Relaxed surfaces of Ta6N2Au3 (C2/m)

Miller indices refer to the conventional cell with roughly a = 5.2 Å, b = 9.1 Å, c = 14.3 Å, beta = 97.0°. A slab's termination, or an adsorbate's site, needn't be the most stable one. Unless it was free, the lattice is the bulk crystal's, which may come from another functional.

A (001) slab (6 Au, 4 N and 12 Ta atoms), relaxed in r2SCAN:
22
Lattice="5.2758 0 0 2.6392 4.5683 0 0 0 26.6536" pbc="T T F"
Au 4.4 1.517 7.484
Au 1.763 3.039 7.473
Au 4.402 4.562 7.473
Ta 0.928 1.517 9.665
Ta 3.498 3.08 9.663
Ta 6.137 4.523 9.665
N 4.4 1.518 10.859
Ta 0 0 12.083
Ta 2.647 1.518 12.083
Ta 5.276 3.036 12.083
N 1.761 3.041 13.327
N 4.401 4.564 13.327
Ta 3.522 0.001 14.571
Ta 6.152 1.519 14.571
Ta 3.523 3.037 14.57
N 4.399 1.519 15.794
Ta 2.594 1.52 16.988
Ta 5.301 3.082 16.988
Ta 2.664 4.525 16.99
Au 4.399 1.52 19.17
Au 1.76 3.043 19.181
Au 4.399 4.567 19.181

A (001) slab with H added as an adsorbate (18 Au, 1 H, 12 N and 36 Ta atoms), relaxed in r2SCAN with the first 36 atoms held:
67
Lattice="0.0026 9.1365 0 -7.9124 4.5683 0 0 0 26.6536" pbc="T T F"
Au -0.876 1.517 6.234
Au -3.513 3.039 6.223
Au -6.15 4.562 6.223
Au -0.874 4.562 6.223
Au -3.512 6.086 6.234
Au -6.15 7.607 6.223
Au -0.874 7.607 6.223
Au -3.511 9.13 6.223
Au -6.149 10.654 6.234
Ta -1.778 3.08 8.413
Ta -4.415 4.523 8.415
Ta -6.984 6.085 8.415
Ta -1.708 6.085 8.415
Ta -4.414 7.649 8.413
Ta -7.051 9.091 8.415
Ta -1.775 9.091 8.415
Ta -4.345 10.653 8.415
Ta -7.051 12.217 8.413
N -0.876 1.518 9.609
N -3.513 6.086 9.609
N -6.149 10.654 9.609
Ta 0 0 10.833
Ta -2.629 1.518 10.833
Ta 0.001 3.036 10.833
Ta -2.637 4.568 10.833
Ta -5.266 6.087 10.833
Ta -2.636 7.604 10.833
Ta -5.273 9.137 10.833
Ta -7.902 10.655 10.833
Ta -5.273 12.173 10.833
N -3.515 3.041 12.077
N -6.151 4.564 12.077
N -0.875 4.564 12.077
N -6.151 7.609 12.077
N -0.875 7.609 12.077
N -3.512 9.133 12.077
Ta -1.754 3.035 13.323
Ta -4.388 4.568 13.318
Ta -7.036 6.088 13.318
Ta -1.76 6.089 13.324
Ta -4.387 7.606 13.32
Ta -7.025 9.136 13.324
Ta -1.753 9.139 13.32
Ta -4.397 10.653 13.32
Ta -7.027 12.172 13.317
N -0.88 1.522 14.547
N -3.509 6.088 14.547
N -6.151 10.651 14.547
Ta -5.219 3.081 15.701
Ta -2.604 4.526 15.741
Ta -5.333 6.114 15.701
Ta -0.045 6.081 15.74
Ta -7.891 7.655 15.74
Ta -7.901 13.635 15.701
Ta -2.625 7.641 15.779
Ta -5.249 9.11 15.78
Ta -2.664 10.648 15.779
Au -0.861 1.507 17.91
Au -3.504 3.033 17.935
Au -0.876 4.565 17.946
Au -3.531 6.08 17.91
Au -6.148 7.624 17.934
Au -0.889 7.605 17.935
Au -6.148 10.676 17.91
Au -6.152 4.565 17.98
Au -3.513 9.133 17.972
H -6.154 4.566 19.623

A (001) slab with H added as an adsorbate (18 Au, 1 H, 12 N and 36 Ta atoms), relaxed in r2SCAN with the first 36 atoms held:
67
Lattice="0.0026 9.1365 0 -7.9124 4.5683 0 0 0 26.6536" pbc="T T F"
Au -0.876 1.517 6.234
Au -3.513 3.039 6.223
Au -6.15 4.562 6.223
Au -0.874 4.562 6.223
Au -3.512 6.086 6.234
Au -6.15 7.607 6.223
Au -0.874 7.607 6.223
Au -3.511 9.13 6.223
Au -6.149 10.654 6.234
Ta -1.778 3.08 8.413
Ta -4.415 4.523 8.415
Ta -6.984 6.085 8.415
Ta -1.708 6.085 8.415
Ta -4.414 7.649 8.413
Ta -7.051 9.091 8.415
Ta -1.775 9.091 8.415
Ta -4.345 10.653 8.415
Ta -7.051 12.217 8.413
N -0.876 1.518 9.609
N -3.513 6.086 9.609
N -6.149 10.654 9.609
Ta 0 0 10.833
Ta -2.629 1.518 10.833
Ta 0.001 3.036 10.833
Ta -2.637 4.568 10.833
Ta -5.266 6.087 10.833
Ta -2.636 7.604 10.833
Ta -5.273 9.137 10.833
Ta -7.902 10.655 10.833
Ta -5.273 12.173 10.833
N -3.515 3.041 12.077
N -6.151 4.564 12.077
N -0.875 4.564 12.077
N -6.151 7.609 12.077
N -0.875 7.609 12.077
N -3.512 9.133 12.077
Ta -1.753 3.038 13.322
Ta -4.39 4.57 13.323
Ta -7.036 6.092 13.312
Ta -1.761 6.087 13.323
Ta -4.389 7.604 13.329
Ta -7.024 9.14 13.319
Ta -1.755 9.14 13.312
Ta -4.4 10.654 13.319
Ta -7.028 12.177 13.323
N -0.881 1.527 14.541
N -3.509 6.081 14.553
N -6.149 10.654 14.552
Ta -5.218 3.082 15.716
Ta -0.058 6.06 15.716
Ta -7.886 13.663 15.687
Ta -2.607 4.518 15.751
Ta -5.309 6.083 15.756
Ta -7.886 7.647 15.755
Ta -2.611 7.639 15.756
Ta -5.248 9.093 15.776
Ta -2.676 10.654 15.755
Au -0.907 1.571 17.908
Au -6.23 4.55 17.939
Au -3.504 6.072 17.945
Au -0.824 7.67 17.939
Au -6.121 10.605 17.884
Au -3.528 3.048 17.951
Au -0.875 4.58 17.951
Au -6.139 7.585 17.96
Au -3.496 9.11 17.96
H -7.442 12.895 19.137
